Relaxed crystal structures

Ag2CdGeSe4 (I-42m), relaxed in HSEsol:
{"group": "I-42m", "cell": {"a": 5.833, "c": 12.032}, "sites": [["Ag", "4d", 0, 0.5, 0.25], ["Cd", "2a", 0, 0, 0], ["Ge", "2b", 0, 0, 0.5], ["Se", "8i", 0.2286, 0.2286, 0.3815]]}

Ag15Cd8ZnGe7BSe32 (P1), relaxed in HSEsol:
{"group": "P1", "cell": {"a": 11.692, "b": 11.745, "c": 11.775, "alpha": 89.78, "beta": 89.84, "gamma": 89.96}, "sites": [["B", "1a", 0.4931, 0.2452, 0.2476], ["Zn", "1a", 0.5178, 0.497, 0.4978], ["Ag", "1a", -0.0097, 0.2497, 0.2593], ["Ag", "1a", -0.0004, 0.7475, 0.2545], ["Ag", "1a", 0.4972, 0.752, 0.25], ["Ag", "1a", 0.2529, 0.0008, 0.2411], ["Ag", "1a", 0.7472, 0.009, 0.2595], ["Ag", "1a", 0.2515, 0.4837, 0.2567], ["Ag", "1a", 0.7309, 0.5024, 0.2376], ["Ag", "1a", -0.0002, 0.2567, 0.7723], ["Ag", "1a", -0.0004, 0.7486, 0.7513], ["Ag", "1a", 0.4962, 0.2457, 0.7549], ["Ag", "1a", 0.4994, 0.7559, 0.7294], ["Ag", "1a", 0.2553, -0.001, 0.75], ["Ag", "1a", 0.747, 0.0066, 0.742], ["Ag", "1a", 0.2484, 0.4964, 0.7428], ["Ag", "1a", 0.7392, 0.4983, 0.7436], ["Cd", "1a", 0.0013, -0.0013, -0.0058], ["Cd", "1a", 0.5054, -0.0104, 0.011], ["Cd", "1a", -0.0001, 0.4999, -0.0008], ["Cd", "1a", 0.4968, 0.5102, 0.0079], ["Cd", "1a", 0.2533, 0.2549, 0.4787], ["Cd", "1a", 0.7676, 0.2668, 0.5064], ["Cd", "1a", 0.2571, 0.7443, 0.5115], ["Cd", "1a", 0.751, 0.7479, 0.4921], ["Ge", "1a", 0.0043, 0.0019, 0.5023], ["Ge", "1a", 0.4874, 0.0117, 0.4867], ["Ge", "1a", 0.0043, 0.5022, 0.4999], ["Ge", "1a", 0.2588, 0.2601, 0.0099], ["Ge", "1a", 0.7407, 0.238, 0.0105], ["Ge", "1a", 0.25, 0.7499, -0.0005], ["Ge", "1a", 0.7516, 0.7494, -0.0017], ["Se", "1a", 0.4098, 0.3598, 0.347], ["Se", "1a", 0.5923, 0.1374, 0.3514], ["Se", "1a", 0.3861, 0.1491, 0.1402], ["Se", "1a", 0.6111, 0.3411, 0.1438], ["Se", "1a", 0.1141, 0.1116, 0.3754], ["Se", "1a", 0.1227, 0.6134, 0.3819], ["Se", "1a", 0.6178, 0.6224, 0.3763], ["Se", "1a", 0.379, 0.8862, 0.3793], ["Se", "1a", 0.8856, 0.4015, 0.3735], ["Se", "1a", 0.8875, 0.8916, 0.3829], ["Se", "1a", 0.1143, 0.3771, 0.613], ["Se", "1a", 0.116, 0.8863, 0.6211], ["Se", "1a", 0.6162, 0.3693, 0.6202], ["Se", "1a", 0.6134, 0.9038, 0.6], ["Se", "1a", 0.3789, 0.1223, 0.6117], ["Se", "1a", 0.3887, 0.6055, 0.6164], ["Se", "1a", 0.8945, 0.1206, 0.6213], ["Se", "1a", 0.8873, 0.6124, 0.6199], ["Se", "1a", 0.3686, 0.3707, 0.8861], ["Se", "1a", 0.37, 0.8643, 0.8843], ["Se", "1a", 0.8459, 0.3659, 0.8956], ["Se", "1a", 0.8606, 0.867, 0.8761], ["Se", "1a", 0.1517, 0.1385, 0.8912], ["Se", "1a", 0.1382, 0.6343, 0.8805], ["Se", "1a", 0.6305, 0.1286, 0.887], ["Se", "1a", 0.632, 0.6396, 0.8806], ["Se", "1a", 0.3562, 0.6374, 0.1269], ["Se", "1a", 0.8674, 0.1315, 0.1204], ["Se", "1a", 0.8643, 0.6338, 0.118], ["Se", "1a", 0.1297, 0.3609, 0.1218], ["Se", "1a", 0.1341, 0.8648, 0.1171], ["Se", "1a", 0.6452, 0.8611, 0.126]]}

Ag15Cd8Ge8BSe32 (P1), relaxed in HSEsol:
{"group": "P1", "cell": {"a": 11.468, "b": 11.784, "c": 11.908, "alpha": 91.84, "beta": 90.02, "gamma": 90.14}, "sites": [["B", "1a", 0.5081, 0.269, 0.2303], ["Ge", "1a", 0.5099, 0.4898, 0.4876], ["Ag", "1a", 0.0126, 0.2437, 0.2582], ["Ag", "1a", 0.0025, 0.7646, 0.2514], ["Ag", "1a", 0.4989, 0.7483, 0.2527], ["Ag", "1a", 0.2981, 0.0017, 0.2539], ["Ag", "1a", 0.7441, 0.0153, 0.2672], ["Ag", "1a", 0.2459, 0.4988, 0.2601], ["Ag", "1a", 0.7496, 0.5017, 0.2487], ["Ag", "1a", 0.0063, 0.2432, 0.753], ["Ag", "1a", -0.0027, 0.7599, 0.7427], ["Ag", "1a", 0.4986, 0.2463, 0.7489], ["Ag", "1a", 0.478, 0.6986, 0.7512], ["Ag", "1a", 0.2659, -0.0039, 0.7558], ["Ag", "1a", 0.7538, -0.0066, 0.7408], ["Ag", "1a", 0.233, 0.4875, 0.7563], ["Ag", "1a", 0.7504, 0.4815, 0.7468], ["Cd", "1a", 0.0057, 0.0008, 0.0075], ["Cd", "1a", 0.508, -0.007, 0.0052], ["Cd", "1a", -0.0026, 0.5026, -0.0008], ["Cd", "1a", 0.4939, 0.5113, 0.0044], ["Cd", "1a", 0.2691, 0.2247, 0.4903], ["Cd", "1a", 0.7401, 0.2397, 0.4695], ["Cd", "1a", 0.2548, 0.755, 0.4947], ["Cd", "1a", 0.751, 0.7479, 0.5262], ["Ge", "1a", -0.0043, 0, 0.5003], ["Ge", "1a", 0.5516, -0.0061, 0.5107], ["Ge", "1a", 0.0038, 0.492, 0.4991], ["Ge", "1a", 0.2549, 0.2619, 0.0057], ["Ge", "1a", 0.7445, 0.2396, 0.0074], ["Ge", "1a", 0.2471, 0.7527, 0.0049], ["Ge", "1a", 0.7514, 0.7503, 0.0033], ["Se", "1a", 0.4027, 0.3705, 0.345], ["Se", "1a", 0.5796, 0.1545, 0.3288], ["Se", "1a", 0.3873, 0.1649, 0.1347], ["Se", "1a", 0.6154, 0.3633, 0.13], ["Se", "1a", 0.118, 0.0961, 0.3732], ["Se", "1a", 0.1078, 0.6167, 0.383], ["Se", "1a", 0.6193, 0.6174, 0.3845], ["Se", "1a", 0.4013, 0.8838, 0.3986], ["Se", "1a", 0.8856, 0.3839, 0.3744], ["Se", "1a", 0.8705, 0.8837, 0.3884], ["Se", "1a", 0.1196, 0.3671, 0.604], ["Se", "1a", 0.1142, 0.8923, 0.6191], ["Se", "1a", 0.6131, 0.3724, 0.6079], ["Se", "1a", 0.6046, 0.8548, 0.6539], ["Se", "1a", 0.3953, 0.1028, 0.6178], ["Se", "1a", 0.3661, 0.5838, 0.6006], ["Se", "1a", 0.8748, 0.1217, 0.6113], ["Se", "1a", 0.8901, 0.6015, 0.6264], ["Se", "1a", 0.3667, 0.3687, 0.8829], ["Se", "1a", 0.3701, 0.8541, 0.8852], ["Se", "1a", 0.8574, 0.3557, 0.8905], ["Se", "1a", 0.865, 0.8671, 0.8884], ["Se", "1a", 0.1459, 0.1341, 0.8902], ["Se", "1a", 0.1275, 0.6414, 0.881], ["Se", "1a", 0.6317, 0.1295, 0.8816], ["Se", "1a", 0.6421, 0.6234, 0.886], ["Se", "1a", 0.3546, 0.6372, 0.1257], ["Se", "1a", 0.8648, 0.1366, 0.1257], ["Se", "1a", 0.8655, 0.6385, 0.1234], ["Se", "1a", 0.129, 0.3687, 0.1203], ["Se", "1a", 0.1474, 0.878, 0.1304], ["Se", "1a", 0.6386, 0.8638, 0.1277]]}

Ag15HgCd8Ge7BSe32 (P1), relaxed in HSEsol:
{"group": "P1", "cell": {"a": 11.647, "b": 11.805, "c": 11.846, "alpha": 89.44, "beta": 89.94, "gamma": 90.05}, "sites": [["B", "1a", 0.4914, 0.2414, 0.2437], ["Hg", "1a", 0.5329, 0.5238, 0.5255], ["Ag", "1a", 0.9841, 0.2532, 0.2623], ["Ag", "1a", 0.0001, 0.7414, 0.2565], ["Ag", "1a", 0.4833, 0.7583, 0.2526], ["Ag", "1a", 0.246, 0.0049, 0.2388], ["Ag", "1a", 0.7445, 0.0041, 0.2529], ["Ag", "1a", 0.2548, 0.4798, 0.2575], ["Ag", "1a", 0.7222, 0.4997, 0.2332], ["Ag", "1a", -0.002, 0.2535, 0.7679], ["Ag", "1a", -0.004, 0.749, 0.7511], ["Ag", "1a", 0.4916, 0.2389, 0.7655], ["Ag", "1a", 0.5002, 0.7691, 0.7458], ["Ag", "1a", 0.2529, 0.0048, 0.7448], ["Ag", "1a", 0.7489, 0.0027, 0.7378], ["Ag", "1a", 0.2379, 0.4917, 0.7467], ["Ag", "1a", 0.7464, 0.4959, 0.7455], ["Cd", "1a", 0.0025, -0.0006, 0.9968], ["Cd", "1a", 0.5081, 0.9908, 0.0116], ["Cd", "1a", 0.0017, 0.5011, 0.0033], ["Cd", "1a", 0.4972, 0.5117, 0.0048], ["Cd", "1a", 0.2598, 0.2586, 0.4737], ["Cd", "1a", 0.762, 0.2674, 0.4984], ["Cd", "1a", 0.2523, 0.7506, 0.5134], ["Cd", "1a", 0.7587, 0.755, 0.4864], ["Ge", "1a", 0.0044, 0.0069, 0.5004], ["Ge", "1a", 0.4893, 0.0122, 0.4866], ["Ge", "1a", 0.0053, 0.5025, 0.4993], ["Ge", "1a", 0.2572, 0.2596, 0.0102], ["Ge", "1a", 0.7435, 0.2377, 0.0096], ["Ge", "1a", 0.2489, 0.7515, 0.0007], ["Ge", "1a", 0.7527, 0.7491, 0.9986], ["Se", "1a", 0.4166, 0.3572, 0.3419], ["Se", "1a", 0.5941, 0.135, 0.3482], ["Se", "1a", 0.3858, 0.146, 0.1367], ["Se", "1a", 0.6103, 0.3378, 0.1388], ["Se", "1a", 0.1147, 0.118, 0.3755], ["Se", "1a", 0.1276, 0.6116, 0.3827], ["Se", "1a", 0.6236, 0.6356, 0.3668], ["Se", "1a", 0.3727, 0.8926, 0.3812], ["Se", "1a", 0.8819, 0.4071, 0.3725], ["Se", "1a", 0.8933, 0.8962, 0.3773], ["Se", "1a", 0.1148, 0.3745, 0.6094], ["Se", "1a", 0.1114, 0.8904, 0.6219], ["Se", "1a", 0.6212, 0.359, 0.633], ["Se", "1a", 0.6136, 0.9004, 0.5982], ["Se", "1a", 0.3823, 0.1247, 0.6098], ["Se", "1a", 0.3762, 0.6244, 0.6395], ["Se", "1a", 0.8907, 0.1229, 0.6158], ["Se", "1a", 0.8878, 0.6137, 0.6168], ["Se", "1a", 0.3664, 0.3713, 0.8867], ["Se", "1a", 0.3637, 0.8739, 0.8888], ["Se", "1a", 0.8518, 0.3651, 0.8976], ["Se", "1a", 0.8616, 0.8685, 0.8782], ["Se", "1a", 0.1506, 0.1392, 0.8912], ["Se", "1a", 0.1356, 0.6373, 0.8826], ["Se", "1a", 0.6369, 0.1251, 0.8868], ["Se", "1a", 0.6357, 0.6391, 0.879], ["Se", "1a", 0.356, 0.636, 0.1247], ["Se", "1a", 0.8687, 0.1314, 0.1216], ["Se", "1a", 0.8627, 0.6321, 0.1195], ["Se", "1a", 0.1299, 0.3592, 0.1237], ["Se", "1a", 0.1321, 0.8625, 0.1195], ["Se", "1a", 0.642, 0.8558, 0.1253]]}

Ag15Cd8ZnGe7BSe32 (P1), relaxed in PBEsol:
{"group": "P1", "cell": {"a": 11.711, "b": 11.76, "c": 11.72, "alpha": 89.91, "beta": 89.93, "gamma": 90}, "sites": [["B", "1a", 0.4952, 0.2477, 0.2501], ["Zn", "1a", 0.5136, 0.4914, 0.4948], ["Ag", "1a", 0.9935, 0.2505, 0.2626], ["Ag", "1a", 0, 0.7491, 0.2576], ["Ag", "1a", 0.4968, 0.752, 0.2582], ["Ag", "1a", 0.2578, 0.0032, 0.239], ["Ag", "1a", 0.7455, 0.0088, 0.2513], ["Ag", "1a", 0.2543, 0.4846, 0.2505], ["Ag", "1a", 0.7335, 0.5026, 0.2366], ["Ag", "1a", -0.003, 0.2543, 0.7695], ["Ag", "1a", 0.0013, 0.7488, 0.7581], ["Ag", "1a", 0.4985, 0.249, 0.7592], ["Ag", "1a", 0.4969, 0.7481, 0.7413], ["Ag", "1a", 0.2518, -0.0016, 0.7475], ["Ag", "1a", 0.7497, 0.0025, 0.7369], ["Ag", "1a", 0.2491, 0.4978, 0.7376], ["Ag", "1a", 0.7449, 0.5005, 0.7391], ["Cd", "1a", 0.0026, -0.0008, 0.995], ["Cd", "1a", 0.5055, 0.9928, 0.0091], ["Cd", "1a", -0.0016, 0.4998, -0.0018], ["Cd", "1a", 0.4979, 0.5071, 0.0092], ["Cd", "1a", 0.2519, 0.2512, 0.483], ["Cd", "1a", 0.7535, 0.2592, 0.4968], ["Cd", "1a", 0.2524, 0.7429, 0.5105], ["Cd", "1a", 0.7483, 0.7475, 0.4955], ["Ge", "1a", 0.0005, 0.0007, 0.5009], ["Ge", "1a", 0.4885, 0.0094, 0.4926], ["Ge", "1a", 0.0022, 0.5004, 0.4991], ["Ge", "1a", 0.2575, 0.2612, 0.0071], ["Ge", "1a", 0.7421, 0.2382, 0.0073], ["Ge", "1a", 0.25, 0.75, 0.001], ["Ge", "1a", 0.7509, 0.7492, 0.9992], ["Se", "1a", 0.4062, 0.3601, 0.3503], ["Se", "1a", 0.5971, 0.1377, 0.3518], ["Se", "1a", 0.3895, 0.1492, 0.1417], ["Se", "1a", 0.611, 0.345, 0.1455], ["Se", "1a", 0.116, 0.1097, 0.3729], ["Se", "1a", 0.1232, 0.6107, 0.3766], ["Se", "1a", 0.6178, 0.6186, 0.3766], ["Se", "1a", 0.3766, 0.886, 0.38], ["Se", "1a", 0.8803, 0.3974, 0.3719], ["Se", "1a", 0.8808, 0.8899, 0.3785], ["Se", "1a", 0.1137, 0.3751, 0.617], ["Se", "1a", 0.1135, 0.8835, 0.6231], ["Se", "1a", 0.6159, 0.3717, 0.6229], ["Se", "1a", 0.6094, 0.8937, 0.6104], ["Se", "1a", 0.3802, 0.1237, 0.6199], ["Se", "1a", 0.3895, 0.607, 0.6145], ["Se", "1a", 0.8891, 0.1237, 0.6194], ["Se", "1a", 0.8888, 0.6171, 0.6224], ["Se", "1a", 0.3674, 0.3745, 0.8801], ["Se", "1a", 0.3686, 0.8673, 0.8815], ["Se", "1a", 0.8484, 0.3675, 0.8886], ["Se", "1a", 0.8613, 0.8692, 0.8748], ["Se", "1a", 0.1478, 0.1376, 0.8851], ["Se", "1a", 0.1393, 0.6305, 0.8783], ["Se", "1a", 0.6329, 0.1254, 0.88], ["Se", "1a", 0.6334, 0.6337, 0.878], ["Se", "1a", 0.3612, 0.6378, 0.1303], ["Se", "1a", 0.8707, 0.1333, 0.1226], ["Se", "1a", 0.8665, 0.634, 0.1222], ["Se", "1a", 0.127, 0.3616, 0.1236], ["Se", "1a", 0.1335, 0.8665, 0.1226], ["Se", "1a", 0.6387, 0.8601, 0.1284]]}

Ag2CdGeSe4 (I-42m), relaxed in PBEsol:
{"group": "I-42m", "cell": {"a": 5.872, "c": 11.925}, "sites": [["Ag", "4d", 0, 0.5, 0.25], ["Cd", "2a", 0, 0, 0], ["Ge", "2b", 0, 0, 0.5], ["Se", "8i", 0.2305, 0.2305, 0.3787]]}

Ag15CuCd8Ge8Se32 (P-4), relaxed in HSEsol:
{"group": "P-4", "cell": {"a": 11.667, "c": 11.943}, "sites": [["Cu", "1a", 0, 0, 0], ["Ag", "1b", 0, 0, 0.5], ["Ag", "1c", 0.5, 0.5, 0], ["Ag", "1d", 0.5, 0.5, 0.5], ["Ag", "2g", 0, 0.5, 0.0034], ["Ag", "2g", 0, 0.5, 0.4987], ["Ag", "4h", 0.2498, 0.245, -0.0038], ["Ag", "4h", 0.2515, 0.248, 0.5009], ["Cd", "4h", 0.2484, -0.0017, 0.2466], ["Cd", "4h", 0.2502, 0.4996, 0.2492], ["Ge", "4h", 0.002, 0.2468, 0.2463], ["Ge", "4h", 0.5002, 0.2491, 0.2499], ["Se", "4h", 0.1058, 0.8725, 0.123], ["Se", "4h", 0.6138, 0.8652, 0.1305], ["Se", "4h", 0.117, 0.3625, 0.1293], ["Se", "4h", 0.6148, 0.3636, 0.1308], ["Se", "4h", 0.1155, 0.1345, 0.368], ["Se", "4h", 0.6158, 0.1349, 0.3685], ["Se", "4h", 0.1129, 0.6376, 0.3647], ["Se", "4h", 0.6143, 0.6362, 0.3688]]}

Ag15Cd8ZnAlGe7Se32 (P1), relaxed in HSEsol:
{"group": "P1", "cell": {"a": 11.715, "b": 11.756, "c": 11.919, "alpha": 89.94, "beta": 89.94, "gamma": 90}, "sites": [["Al", "1a", 0.4939, 0.2479, 0.2508], ["Zn", "1a", 0.5102, 0.5008, 0.501], ["Ag", "1a", 0.9989, 0.2497, 0.255], ["Ag", "1a", 0, 0.7484, 0.2542], ["Ag", "1a", 0.5009, 0.7515, 0.2526], ["Ag", "1a", 0.2508, -0.0029, 0.2481], ["Ag", "1a", 0.7515, 0.002, 0.253], ["Ag", "1a", 0.2494, 0.4943, 0.2504], ["Ag", "1a", 0.7455, 0.5053, 0.2481], ["Ag", "1a", -0.0026, 0.254, 0.7603], ["Ag", "1a", 0.0009, 0.748, 0.7507], ["Ag", "1a", 0.5006, 0.2486, 0.7514], ["Ag", "1a", 0.4994, 0.7515, 0.7394], ["Ag", "1a", 0.2516, -0.0006, 0.7491], ["Ag", "1a", 0.7486, 0.0036, 0.7469], ["Ag", "1a", 0.2505, 0.4993, 0.7459], ["Ag", "1a", 0.7449, 0.4982, 0.7436], ["Cd", "1a", 0, -0.0017, -0.0029], ["Cd", "1a", 0.5054, 0.9886, 0.002], ["Cd", "1a", -0.0008, 0.5008, -0.0012], ["Cd", "1a", 0.4958, 0.5103, 0.0014], ["Cd", "1a", 0.2485, 0.2508, 0.4902], ["Cd", "1a", 0.7586, 0.2618, 0.5066], ["Cd", "1a", 0.2536, 0.7448, 0.5105], ["Cd", "1a", 0.7483, 0.7454, 0.4931], ["Ge", "1a", 0.0007, 0, 0.5016], ["Ge", "1a", 0.4913, 0.0029, 0.4968], ["Ge", "1a", 0.0026, 0.5007, 0.5], ["Ge", "1a", 0.2518, 0.2578, 0.0018], ["Ge", "1a", 0.7471, 0.2414, 0.0047], ["Ge", "1a", 0.2488, 0.7505, 0.0002], ["Ge", "1a", 0.7518, 0.7492, -0.0015], ["Se", "1a", 0.3922, 0.3733, 0.3664], ["Se", "1a", 0.6064, 0.123, 0.3704], ["Se", "1a", 0.3721, 0.1387, 0.1247], ["Se", "1a", 0.6262, 0.3555, 0.13], ["Se", "1a", 0.1132, 0.1105, 0.3792], ["Se", "1a", 0.1187, 0.6134, 0.3827], ["Se", "1a", 0.6168, 0.6188, 0.3772], ["Se", "1a", 0.3821, 0.8852, 0.3821], ["Se", "1a", 0.888, 0.3919, 0.3778], ["Se", "1a", 0.886, 0.8877, 0.3836], ["Se", "1a", 0.1139, 0.3813, 0.6165], ["Se", "1a", 0.1136, 0.8865, 0.6197], ["Se", "1a", 0.6161, 0.376, 0.6205], ["Se", "1a", 0.6142, 0.8949, 0.6097], ["Se", "1a", 0.3823, 0.1184, 0.6157], ["Se", "1a", 0.3855, 0.6112, 0.6191], ["Se", "1a", 0.889, 0.117, 0.6187], ["Se", "1a", 0.8877, 0.6133, 0.6182], ["Se", "1a", 0.3673, 0.367, 0.8835], ["Se", "1a", 0.3651, 0.8639, 0.8826], ["Se", "1a", 0.8534, 0.3649, 0.8899], ["Se", "1a", 0.8627, 0.865, 0.8782], ["Se", "1a", 0.143, 0.1375, 0.8859], ["Se", "1a", 0.1374, 0.6347, 0.8821], ["Se", "1a", 0.6326, 0.1318, 0.8859], ["Se", "1a", 0.6356, 0.6375, 0.8802], ["Se", "1a", 0.3606, 0.64, 0.1232], ["Se", "1a", 0.8669, 0.134, 0.1204], ["Se", "1a", 0.8658, 0.6359, 0.117], ["Se", "1a", 0.1323, 0.363, 0.1187], ["Se", "1a", 0.1339, 0.8646, 0.118], ["Se", "1a", 0.6416, 0.8614, 0.1215]]}

Ag15Cd8SnGe8BSe31 (P1), relaxed in HSEsol:
{"group": "P1", "cell": {"a": 11.793, "b": 11.752, "c": 11.77, "alpha": 89.39, "beta": 90.22, "gamma": 89.75}, "sites": [["B", "1a", 0.501, 0.2447, 0.2379], ["Ge", "1a", 0.5032, 0.4948, 0.4855], ["Ag", "1a", -0.0067, 0.246, 0.2601], ["Ag", "1a", -0.0017, 0.7506, 0.2498], ["Ag", "1a", 0.4997, 0.7511, 0.2512], ["Ag", "1a", 0.2595, 0.0022, 0.2412], ["Ag", "1a", 0.7494, 0.0066, 0.2577], ["Ag", "1a", 0.2273, 0.4986, 0.2498], ["Ag", "1a", 0.7315, 0.5013, 0.2446], ["Ag", "1a", -0.0063, 0.243, 0.7706], ["Ag", "1a", 0.0032, 0.7452, 0.756], ["Ag", "1a", 0.4973, 0.2535, 0.7467], ["Ag", "1a", 0.5079, 0.7544, 0.7358], ["Ag", "1a", 0.2591, 0.0019, 0.7474], ["Ag", "1a", 0.7549, 0.0094, 0.7492], ["Ag", "1a", 0.252, 0.4935, 0.7376], ["Ag", "1a", 0.7406, 0.4991, 0.7542], ["Cd", "1a", 0.0011, -0.0017, -0.0058], ["Cd", "1a", 0.5073, -0.01, 0.0034], ["Cd", "1a", -0.0003, 0.5011, -0.0019], ["Cd", "1a", 0.495, 0.5058, 0.0146], ["Cd", "1a", 0.2295, 0.2565, 0.4829], ["Cd", "1a", 0.7505, 0.2589, 0.488], ["Cd", "1a", 0.2511, 0.75, 0.511], ["Cd", "1a", 0.7466, 0.7558, 0.5118], ["Ge", "1a", -0.0032, -0.0026, 0.5018], ["Ge", "1a", 0.4864, 0.0135, 0.4902], ["Ge", "1a", -0.0053, 0.5022, 0.5053], ["Ge", "1a", 0.2598, 0.2572, 0.0064], ["Ge", "1a", 0.7424, 0.239, 0.0078], ["Ge", "1a", 0.2504, 0.7503, 0.0011], ["Ge", "1a", 0.7506, 0.7482, 0.0012], ["Sn", "1a", 0.3893, 0.3625, 0.344], ["Se", "1a", 0.5955, 0.1373, 0.3497], ["Se", "1a", 0.393, 0.1461, 0.1359], ["Se", "1a", 0.6149, 0.3416, 0.1416], ["Se", "1a", 0.1104, 0.1011, 0.3753], ["Se", "1a", 0.1129, 0.618, 0.3905], ["Se", "1a", 0.6206, 0.6239, 0.3861], ["Se", "1a", 0.3819, 0.8845, 0.3823], ["Se", "1a", 0.8856, 0.3969, 0.3738], ["Se", "1a", 0.8814, 0.8839, 0.385], ["Se", "1a", 0.1037, 0.3795, 0.6231], ["Se", "1a", 0.1127, 0.8878, 0.6258], ["Se", "1a", 0.6174, 0.3839, 0.6145], ["Se", "1a", 0.6116, 0.909, 0.6113], ["Se", "1a", 0.3766, 0.1281, 0.6102], ["Se", "1a", 0.3939, 0.6082, 0.6146], ["Se", "1a", 0.886, 0.1223, 0.6125], ["Se", "1a", 0.8823, 0.614, 0.6271], ["Se", "1a", 0.3702, 0.3713, 0.8855], ["Se", "1a", 0.3697, 0.8618, 0.8821], ["Se", "1a", 0.8517, 0.3631, 0.8931], ["Se", "1a", 0.862, 0.8627, 0.8786], ["Se", "1a", 0.1517, 0.1351, 0.8892], ["Se", "1a", 0.1437, 0.6301, 0.8815], ["Se", "1a", 0.6301, 0.1335, 0.8816], ["Se", "1a", 0.6295, 0.6362, 0.8875], ["Se", "1a", 0.3564, 0.6353, 0.1323], ["Se", "1a", 0.868, 0.1306, 0.1191], ["Se", "1a", 0.8632, 0.6303, 0.1208], ["Se", "1a", 0.1284, 0.356, 0.1191], ["Se", "1a", 0.1367, 0.8665, 0.1186], ["Se", "1a", 0.6431, 0.8615, 0.1259]]}

Ag15Cd8Ge8BCSe31 (P1), relaxed in HSEsol:
{"group": "P1", "cell": {"a": 11.686, "b": 11.51, "c": 11.783, "alpha": 90.97, "beta": 90.73, "gamma": 89.93}, "sites": [["B", "1a", 0.4524, 0.2538, 0.3141], ["Ge", "1a", 0.4934, 0.4617, 0.4756], ["Ag", "1a", -0.0048, 0.2553, 0.2417], ["Ag", "1a", 0.0009, 0.7563, 0.2551], ["Ag", "1a", 0.4985, 0.742, 0.2379], ["Ag", "1a", 0.2576, 0.0046, 0.2509], ["Ag", "1a", 0.7393, 0.0268, 0.2653], ["Ag", "1a", 0.2774, 0.463, 0.2966], ["Ag", "1a", 0.7417, 0.5072, 0.238], ["Ag", "1a", 0.0215, 0.2446, 0.7566], ["Ag", "1a", 0.001, 0.7618, 0.7429], ["Ag", "1a", 0.4931, 0.2521, 0.7427], ["Ag", "1a", 0.493, 0.7442, 0.7271], ["Ag", "1a", 0.2554, 0.0002, 0.7639], ["Ag", "1a", 0.7461, 0.006, 0.7487], ["Ag", "1a", 0.2491, 0.4955, 0.753], ["Ag", "1a", 0.7517, 0.5034, 0.7539], ["Cd", "1a", 0.0021, -0.0016, 0.0046], ["Cd", "1a", 0.5105, 0.0036, 0.0174], ["Cd", "1a", 0.0042, 0.5024, -0.0043], ["Cd", "1a", 0.5088, 0.5048, 0.0112], ["Cd", "1a", 0.2652, 0.2662, 0.4675], ["Cd", "1a", 0.7562, 0.254, 0.5011], ["Cd", "1a", 0.2514, 0.737, 0.4979], ["Cd", "1a", 0.7431, 0.7404, 0.4948], ["Ge", "1a", 0.0026, 0.0016, 0.4984], ["Ge", "1a", 0.4832, 0.0035, 0.4982], ["Ge", "1a", 0.0011, 0.4964, 0.4973], ["Ge", "1a", 0.26, 0.266, 0.0232], ["Ge", "1a", 0.7479, 0.2538, 0.0001], ["Ge", "1a", 0.255, 0.747, 0.0029], ["Ge", "1a", 0.751, 0.7525, -0.0013], ["C", "1a", 0.4108, 0.3589, 0.3716], ["Se", "1a", 0.5809, 0.1405, 0.3716], ["Se", "1a", 0.3863, 0.1648, 0.1652], ["Se", "1a", 0.628, 0.351, 0.1265], ["Se", "1a", 0.1108, 0.1167, 0.3746], ["Se", "1a", 0.1154, 0.6038, 0.3719], ["Se", "1a", 0.6028, 0.6029, 0.377], ["Se", "1a", 0.3838, 0.8754, 0.3774], ["Se", "1a", 0.8786, 0.3895, 0.3752], ["Se", "1a", 0.8761, 0.8901, 0.3809], ["Se", "1a", 0.1209, 0.3768, 0.6077], ["Se", "1a", 0.1227, 0.8877, 0.6156], ["Se", "1a", 0.616, 0.3812, 0.6183], ["Se", "1a", 0.6111, 0.8931, 0.6091], ["Se", "1a", 0.368, 0.1184, 0.6139], ["Se", "1a", 0.3851, 0.5873, 0.6029], ["Se", "1a", 0.889, 0.1168, 0.6218], ["Se", "1a", 0.8866, 0.6136, 0.6171], ["Se", "1a", 0.369, 0.3658, 0.8905], ["Se", "1a", 0.3772, 0.8619, 0.8909], ["Se", "1a", 0.8672, 0.3602, 0.8784], ["Se", "1a", 0.8616, 0.8688, 0.8794], ["Se", "1a", 0.1514, 0.1366, 0.9043], ["Se", "1a", 0.1358, 0.6401, 0.8754], ["Se", "1a", 0.6264, 0.1375, 0.8825], ["Se", "1a", 0.629, 0.6408, 0.8791], ["Se", "1a", 0.3507, 0.6203, 0.1264], ["Se", "1a", 0.8606, 0.1336, 0.1176], ["Se", "1a", 0.8677, 0.6374, 0.116], ["Se", "1a", 0.1394, 0.382, 0.1324], ["Se", "1a", 0.14, 0.865, 0.122], ["Se", "1a", 0.6442, 0.8643, 0.1312]]}
